Relaxed surfaces of CdGeSn2Se4 (R3m)

Miller indices refer to the conventional cell with roughly a = 4.2 Å, c = 41.8 Å. A slab's termination, or an adsorbate's site, needn't be the most stable one. Unless it was free, the lattice is the bulk crystal's, which may come from another functional.

A (1 0 -1 10) slab (4 Cd, 4 Ge, 16 Se and 8 Sn atoms), relaxed in r2SCAN with the first 10 atoms held:
32
Lattice="4.1719 0 0 0 18.8249 0 0 0 25.1151" pbc="T T F"
Se 2.086 11.948 11.458
Cd 0 13.558 11.685
Se 2.086 7.495 12.03
Sn 0 9.427 11.99
Se 2.086 3.453 12.262
Ge 0 5.203 12.371
Sn 0 0.991 12.744
Se 2.086 17.918 12.757
Se 0 14.259 14.235
Cd 2.086 15.87 14.461
Se 2.086 13.118 7.26
Sn 0 14.856 7.352
Cd 2.086 11.096 8.967
Se 0 9.443 9.183
Sn 2.086 6.973 9.345
Se 0 1.148 9.844
Ge 2.086 2.806 9.752
Se 0 5.129 9.82
Sn 2.086 17.543 10.016
Se 0 15.611 10.066
Sn 2.086 11.476 14.886
Sn 2.086 3.656 15.305
Se 0 9.683 15.36
Se 0 1.793 15.662
Ge 2.086 7.33 15.68
Se 0 5.714 15.858
Cd 0 18.241 16.527
Se 2.086 16.801 16.975
Sn 0 14.111 17.17
Se 2.086 12.343 17.478
Ge 0 9.606 17.919
Se 2.086 8.002 18.09

A (11-20) slab (5 Cd, 5 Ge, 20 Se and 10 Sn atoms), relaxed in r2SCAN:
40
Lattice="7.2259 0 0 2.4086 14.4686 0 0 0 22.7238" pbc="T T F"
Se 2.256 3.985 7.003
Sn 4.557 5.307 7.223
Se 2.748 14.364 7.157
Sn 7.088 12.297 7.257
Se 7.265 7.459 7.396
Ge 2.076 8.722 7.399
Se 4.952 10.735 7.391
Cd 2.271 1.536 7.717
Cd 6.302 1.159 9.092
Se 5.854 3.823 9.141
Se 3.574 7.371 9.123
Se 8.5 10.728 9.076
Sn 3.634 12.451 9.119
Se 6.291 14.423 9.13
Sn 1.034 5.393 9.189
Ge 5.851 8.979 9.165
Se 0.144 0.307 11.362
Cd 2.674 1.024 11.362
Se 2.431 3.645 11.362
Sn 4.651 5.107 11.362
Se 7.48 7.4 11.362
Ge 2.316 8.56 11.362
Se 5.13 10.687 11.362
Sn 7.322 12.069 11.362
Sn 1.034 5.393 13.535
Cd 6.302 1.159 13.632
Se 5.854 3.823 13.582
Se 3.574 7.371 13.601
Ge 5.851 8.979 13.559
Se 8.5 10.728 13.648
Sn 3.634 12.451 13.605
Se 6.291 14.423 13.593
Cd 2.271 1.536 15.007
Se 7.265 7.459 15.328
Ge 2.076 8.722 15.325
Se 4.952 10.735 15.333
Sn 4.557 5.307 15.5
Sn 7.088 12.297 15.467
Se 2.748 14.364 15.567
Se 2.256 3.985 15.721

A (1 0 -1 10) slab (4 Cd, 4 Ge, 16 Se and 8 Sn atoms), relaxed in r2SCAN with the first 10 atoms held:
32
Lattice="4.1719 0 0 0 18.8249 0 0 0 25.1821" pbc="T T F"
Se 0 1.404 10.734
Sn 2.086 3.302 10.721
Se 2.086 16.571 12.212
Cd 0 18.181 12.438
Sn 0 14.049 12.744
Se 2.086 12.118 12.784
Se 2.086 8.075 13.016
Ge 0 9.826 13.125
Se 2.086 3.715 13.511
Sn 0 5.614 13.498
Se 2.086 7.679 7.379
Sn 0 9.479 7.376
Ge 0 4.919 7.607
Se 2.086 3.358 7.712
Sn 0 0.634 8.03
Se 2.086 17.693 8.086
Se 0 13.937 9.598
Cd 2.086 15.597 9.581
Ge 2.086 7.411 9.95
Sn 2.086 11.747 9.861
Se 0 5.726 10.085
Se 0 9.784 10.126
Se 0 0.08 14.977
Sn 2.086 16.429 15.157
Cd 2.086 1.68 15.309
Ge 2.086 12.186 15.393
Se 0 14.525 15.485
Se 0 10.533 15.658
Sn 2.086 8.154 15.845
Se 0 6.295 16.199
Cd 0 3.91 17.266
Se 2.086 2.565 17.821

A (10-14) slab (6 Cd, 6 Ge, 24 Se and 12 Sn atoms), relaxed in r2SCAN with the first 18 atoms held:
48
Lattice="8.3438 0 0 0 15.2495 0 0 0 24.6639" pbc="T T F"
Ge 2.086 6.423 10.618
Ge 6.258 6.423 10.618
Se 0 8.682 11.135
Se 4.172 8.682 11.135
Sn 2.086 10.495 11.801
Sn 6.258 10.495 11.801
Se 2.086 1.733 12.18
Se 6.258 1.733 12.18
Se 0 13.038 12.224
Se 4.172 13.038 12.224
Sn 0 3.506 12.859
Sn 4.172 3.506 12.859
Cd 2.086 14.455 13.021
Cd 6.258 14.455 13.021
Se 2.086 5.974 13.306
Se 6.258 5.974 13.306
Ge 0 7.565 14.046
Ge 4.172 7.565 14.046
Ge 0.01 5.618 7.715
Se 1.978 7.17 7.96
Se 6.329 7.234 7.963
Sn 0.034 9.117 8.358
Sn 4.323 9.273 8.471
Se 8.32 0.267 8.806
Se 4.154 0.354 8.768
Se 6.179 11.503 8.833
Se 2.117 11.491 9.051
Sn 2.05 1.964 9.36
Sn 6.257 1.974 9.358
Cd 8.322 12.984 9.4
Cd 4.171 13.098 9.414
Se 8.328 4.821 10.121
Se 4.177 4.77 10.303
Se 6.258 10.066 14.643
Se 2.085 9.994 14.698
Sn 4.223 11.868 14.955
Sn 8.289 11.857 14.958
Cd 8.311 0.616 15.741
Se 8.343 3.154 15.652
Se 2.114 14.447 15.712
Se 6.217 14.369 15.72
Cd 4.186 0.75 15.76
Sn 6.286 4.954 16.083
Sn 2.113 5.235 16.145
Se 4.225 3.249 16.163
Se 4.072 7.282 16.567
Se 0.122 7.354 16.604
Ge 2.088 8.819 17.042

A (10-17) slab (4 Cd, 4 Ge, 16 Se and 8 Sn atoms), relaxed in r2SCAN with the first 16 atoms held:
32
Lattice="4.1719 0 0 -2.0859 16.7454 0 0 0 25.0865" pbc="T T F"
Se 0 13.387 10.312
Se 2.086 1.023 10.546
Sn 2.086 15.261 10.614
Ge 0 2.731 10.945
Se 2.086 5.048 10.989
Se 2.086 9.534 11.163
Sn 0 6.959 11.269
Cd 0 11.085 11.653
Se 2.086 15.206 13.433
Sn 2.086 0.334 13.735
Se 0 2.842 13.668
Ge 2.086 4.55 14.067
Se 0 6.867 14.11
Se 0 11.353 14.284
Sn 2.086 8.778 14.391
Cd 2.086 12.904 14.775
Se 2.086 11.318 7.206
Sn 0 13.054 7.487
Se 2.086 15.844 7.808
Ge 2.086 0.693 7.934
Sn 2.086 4.936 8.179
Se 0 3.122 8.37
Se 0 7.426 8.488
Cd 2.086 9.063 8.477
Sn 0 2.511 16.527
Se 2.086 0.649 16.638
Se 2.086 4.845 16.748
Ge 0 6.474 16.694
Cd 0 14.868 17.041
Se 2.086 8.932 17.196
Sn 0 10.746 17.19
Se 2.086 13.405 17.443
